Relaxed point defects in GaLiAg2Al2O6 (R-3m)

Each is one defect in a periodic cell, named by the atoms that it adds and removes. Nearby atoms may have rearranged, and its site needn't be the most stable one. Unless it was free, the lattice is the bulk crystal's, which may come from another functional.

Be in place of one Al atom (Ag18Al17BeGa9Li9O54, charge +1), loosely relaxed in r2SCAN:
108
Lattice="-4.3314 -7.5022 0 4.3314 -7.5022 0 1.4438 -4.1679 17.0968" pbc="T T T"
Ga -1.44 -12.496 0.008
Ga 1.449 -12.498 0.029
Ga 0.006 -9.993 0.008
Ga -1.442 -7.497 0.016
Ga 1.452 -7.498 0.01
Ga 0.005 -4.991 0.022
Ga -1.438 -2.493 0.009
O 0.002 -13.335 1.045
O -1.443 -10.826 1.035
O -2.885 -8.333 1.034
O 0.005 -8.331 1.042
O 2.896 -8.328 1.034
O 1.452 -5.826 1.041
O 0.011 -3.322 1.038
O 1.45 -10.824 1.051
O -1.439 -5.829 1.056
Ag 0.001 -13.332 3.136
Ag -1.444 -10.831 3.129
Ag 1.442 -10.832 3.147
Ag -2.889 -8.331 3.133
Ag -0.003 -8.334 3.138
Ag 2.885 -8.334 3.125
Ag -1.445 -5.832 3.147
Ag 1.443 -5.83 3.131
Ag 0.001 -3.328 3.133
O 0.001 -13.325 5.242
O -1.438 -10.833 5.239
O -2.885 -8.332 5.247
O -0.009 -8.338 5.249
O 2.869 -8.34 5.229
O 1.436 -5.829 5.238
O -0.001 -3.332 5.245
O 1.439 -10.838 5.26
O -1.443 -5.834 5.259
Al 2.88 -6.669 6.146
Al 1.434 -14.166 6.187
Al 0.001 -11.673 6.193
Al 2.883 -11.663 6.174
Al -1.44 -9.174 6.163
Al 1.44 -9.171 6.192
Al 4.317 -9.16 6.165
Al 0.001 -6.676 6.164
Al 1.451 -4.161 6.157
O -0.025 -15 7.156
O -1.45 -12.496 7.183
O 1.455 -12.516 7.219
O -2.88 -10.003 7.186
O -0.006 -10.003 7.209
O 2.893 -10.001 7.197
O -1.453 -7.497 7.217
O 1.431 -7.498 7.182
O 0.007 -4.992 7.198
Li -2.804 -8.453 8.418
Li -1.294 -5.773 8.422
Li 0.048 -3.337 8.446
Li -0.263 -13.489 8.522
Li -1.43 -10.861 8.499
Li 1.468 -10.865 8.527
Li 0.003 -8.299 8.526
Li 2.847 -8.183 8.539
Li 1.411 -5.782 8.473
O 0.427 -15.261 9.834
O 4.499 -9.252 9.814
O 2.594 -6.465 9.755
O 0.064 -11.651 9.933
O 2.864 -11.625 9.936
O 1.505 -9.123 9.929
O -0.135 -6.651 9.91
O 1.423 -4.083 9.906
O -1.385 -9.136 9.973
Al -1.455 -12.523 10.842
Al 0.047 -9.962 10.917
Al 2.909 -9.921 10.95
Al 1.525 -7.428 10.869
Al -0.007 -4.97 10.871
Al -2.807 -10.012 10.97
Al 1.432 -12.304 11.056
Al -1.306 -7.581 11.07
Be 0.105 -15 11.42
O 0.077 -13.395 11.737
O 2.779 -13.359 11.769
O 4.335 -10.79 11.846
O 3.025 -8.253 11.808
O 1.513 -15.827 11.925
O -1.382 -10.858 11.86
O 1.477 -10.728 11.927
O 0.123 -8.316 11.905
O 1.412 -5.795 11.86
Ag 0.023 -13.328 13.933
Ag 1.49 -15.847 14.024
Ag 2.882 -13.331 13.952
Ag -1.415 -10.841 13.978
Ag 1.467 -10.804 14.03
Ag 4.344 -10.823 13.968
Ag 0.045 -8.319 14.012
Ag 2.924 -8.311 13.954
Ag 1.445 -5.814 13.964
O 0.01 -13.326 16.043
O 2.89 -8.333 16.05
O 1.448 -5.829 16.046
O 1.454 -15.832 16.079
O 2.895 -13.33 16.053
O -1.434 -10.825 16.061
O 1.448 -10.829 16.084
O 4.336 -10.828 16.053
O 0.002 -8.332 16.077
Ga -1.436 -14.163 17.086
Ga -2.881 -11.662 17.095

Be in place of one Al atom (Ag38Al37BeGa19Li19O114, charge -1), loosely relaxed in r2SCAN:
228
Lattice="-10.1065 -7.5022 0 1.4438 -12.5036 0 -2.8876 -6.6686 17.0968" pbc="T T T"
Ga -8.666 -20.003 0.024
Ga -7.223 -17.503 0.017
Ga -8.666 -15.002 0.01
Ga -5.778 -15.003 0.01
Ga -2.89 -15.004 0.01
Ga -7.221 -12.502 0.009
Ga -4.334 -12.502 0.01
Ga -1.447 -12.503 0.017
Ga -8.664 -10 0.017
Ga -5.778 -10 0.01
Ga -2.891 -10.001 0.014
Ga -0.004 -10.001 0.018
Ga -7.222 -7.5 0.018
Ga -4.334 -7.5 0.013
Ga -1.446 -7.5 0.013
Ga -5.778 -4.999 0.014
Ga -2.89 -4.999 0.013
Ga -0.002 -5 0.013
Ga -1.446 -2.499 0.018
O -8.666 -18.335 1.063
O -7.222 -15.835 1.055
O -4.334 -15.836 1.054
O -8.664 -13.336 1.054
O -5.778 -13.336 1.052
O -2.891 -13.337 1.055
O -0.004 -13.337 1.063
O -7.22 -10.835 1.055
O -4.335 -10.835 1.054
O -1.448 -10.835 1.059
O -8.664 -8.334 1.063
O -5.776 -8.335 1.056
O -2.891 -8.333 1.056
O -0.002 -8.332 1.056
O -7.221 -5.832 1.059
O -4.334 -5.833 1.056
O -1.446 -5.834 1.055
O -2.891 -3.333 1.056
O -0.002 -3.334 1.058
Ag -8.668 -18.338 3.17
Ag -5.782 -18.338 3.16
Ag -7.224 -15.837 3.158
Ag -4.337 -15.835 3.157
Ag -8.666 -13.336 3.156
Ag -5.78 -13.335 3.154
Ag -2.891 -13.336 3.158
Ag -0.002 -13.335 3.17
Ag -10.11 -10.832 3.16
Ag -7.222 -10.834 3.157
Ag -4.336 -10.836 3.156
Ag -1.447 -10.836 3.16
Ag -8.667 -8.334 3.17
Ag -5.78 -8.336 3.159
Ag -2.891 -8.334 3.157
Ag -0.003 -8.334 3.159
Ag -4.337 -5.833 3.157
Ag -1.448 -5.831 3.157
Ag -2.893 -3.33 3.159
O -8.668 -18.342 5.276
O -5.779 -18.336 5.261
O -10.109 -15.832 5.262
O -7.226 -15.833 5.261
O -4.336 -15.835 5.264
O -1.453 -15.835 5.262
O -8.667 -13.335 5.264
O -5.78 -13.335 5.261
O -2.894 -13.338 5.261
O 0 -13.332 5.276
O -10.111 -10.836 5.26
O -7.22 -10.833 5.261
O -4.337 -10.835 5.264
O -1.45 -10.833 5.261
O -8.672 -8.33 5.276
O -5.778 -8.337 5.262
O -2.893 -8.333 5.264
O -4.336 -5.832 5.264
O -1.449 -5.833 5.264
Al -7.22 -19.168 6.232
Al -8.667 -16.674 6.224
Al -5.78 -16.669 6.21
Al -2.892 -16.667 6.214
Al -10.11 -14.17 6.214
Al -7.223 -14.17 6.212
Al -4.335 -14.166 6.212
Al -1.445 -14.166 6.224
Al -8.667 -11.667 6.21
Al -5.782 -11.667 6.212
Al -2.892 -11.668 6.21
Al -0.009 -11.666 6.232
Al -10.111 -9.171 6.232
Al -7.228 -9.164 6.225
Al -4.338 -9.167 6.214
Al -1.448 -9.167 6.211
Al -5.78 -6.667 6.211
Al -2.893 -6.666 6.212
Al -1.449 -4.165 6.21
O -8.668 -20.004 7.229
O -10.121 -17.492 7.203
O -7.213 -17.492 7.203
O -4.332 -17.5 7.209
O -8.666 -15.002 7.214
O -5.777 -15 7.209
O -2.893 -15 7.214
O -0.009 -15.017 7.202
O -10.111 -12.507 7.209
O -7.223 -12.505 7.209
O -4.34 -12.5 7.209
O -1.464 -12.497 7.203
O -8.663 -10.016 7.202
O -5.781 -10.002 7.214
O -2.897 -9.998 7.209
O -7.209 -7.496 7.203
O -4.333 -7.499 7.21
O -1.45 -7.497 7.21
O -2.893 -5.001 7.21
Li -5.775 -18.333 8.575
Li -10.112 -15.859 8.572
Li -7.221 -15.859 8.571
Li -4.329 -15.829 8.576
Li -1.427 -15.823 8.572
Li -8.666 -13.343 8.575
Li -5.78 -13.335 8.571
Li -2.873 -13.321 8.571
Li -10.11 -10.839 8.574
Li -7.245 -10.823 8.571
Li -4.345 -10.831 8.576
Li -1.455 -10.832 8.574
Li -5.801 -8.321 8.572
Li -2.897 -8.331 8.576
Li -4.332 -5.83 8.575
Li -1.448 -5.837 8.575
Li -10.01 -20.776 8.685
Li -7.326 -20.775 8.686
Li -8.67 -18.447 8.682
O -8.666 -21.821 9.83
O -10.244 -19.094 9.829
O -7.093 -19.094 9.831
O -4.301 -19.155 9.906
O -8.666 -16.684 9.903
O -2.879 -16.658 9.91
O -5.75 -16.642 9.905
O -10.108 -14.185 9.91
O -7.219 -14.18 9.906
O -4.328 -14.159 9.907
O -1.436 -14.16 9.903
O -11.559 -11.704 9.905
O -8.659 -11.707 9.904
O -5.792 -11.665 9.907
O -2.931 -11.655 9.905
O -7.236 -9.16 9.904
O -4.352 -9.16 9.91
O -1.479 -9.144 9.906
O -2.892 -6.666 9.91
Al -10.066 -22.48 10.875
Al -5.822 -19.977 10.876
Al -10.113 -17.553 10.875
Al -7.223 -17.551 10.875
Al -4.327 -17.492 10.911
Al -1.435 -17.497 10.912
Al -11.557 -15.015 10.912
Al -8.665 -15.027 10.912
Al -5.775 -15.008 10.908
Al -2.872 -14.987 10.912
Al -10.107 -12.514 10.91
Al -7.231 -12.502 10.907
Al -4.333 -12.494 10.908
Al -1.407 -12.476 10.874
Al -8.709 -9.977 10.875
Al -5.802 -9.99 10.912
Al -2.906 -9.997 10.91
Al -4.346 -7.49 10.912
Be -8.666 -20.004 11.402
O -10.052 -20.803 11.836
O -7.281 -20.803 11.837
O -8.668 -18.404 11.837
O -10.109 -15.867 11.85
O -7.222 -15.862 11.848
O -1.422 -15.818 11.85
O -2.871 -13.32 11.848
O -7.247 -10.823 11.848
O -5.766 -18.325 11.863
O -2.882 -18.323 11.865
O -4.32 -15.822 11.863
O -8.664 -13.355 11.862
O -11.549 -13.349 11.864
O -5.78 -13.335 11.855
O -10.108 -10.851 11.863
O -4.355 -10.827 11.863
O -1.465 -10.828 11.863
O -5.807 -8.319 11.85
O -2.908 -8.331 11.865
Ag -8.666 -23.341 13.962
Ag -10.113 -20.838 13.953
Ag -7.22 -20.839 13.954
Ag -11.557 -18.335 13.962
Ag -8.667 -18.334 13.953
Ag -5.776 -18.334 13.963
Ag -2.888 -18.332 13.971
Ag -10.111 -15.844 13.957
Ag -7.221 -15.844 13.955
Ag -4.328 -15.831 13.967
Ag -1.439 -15.832 13.957
Ag -11.551 -13.34 13.97
Ag -8.666 -13.343 13.966
Ag -5.778 -13.336 13.962
Ag -2.885 -13.328 13.955
Ag -7.229 -10.833 13.955
Ag -4.342 -10.83 13.967
Ag -5.785 -8.328 13.957
Ag -2.897 -8.333 13.971
O -11.555 -23.34 16.069
O -8.667 -23.34 16.07
O -10.111 -20.838 16.066
O -7.22 -20.839 16.067
O -4.332 -20.837 16.069
O -11.554 -18.335 16.07
O -8.665 -18.335 16.066
O -5.777 -18.336 16.07
O -2.89 -18.337 16.077
O -10.111 -15.833 16.07
O -7.221 -15.835 16.067
O -4.334 -15.836 16.072
O -11.555 -13.336 16.077
O -8.667 -13.335 16.072
O -5.778 -13.335 16.07
O -2.892 -13.335 16.067
O -7.222 -10.836 16.067
O -4.334 -10.834 16.072
O -2.891 -8.332 16.077
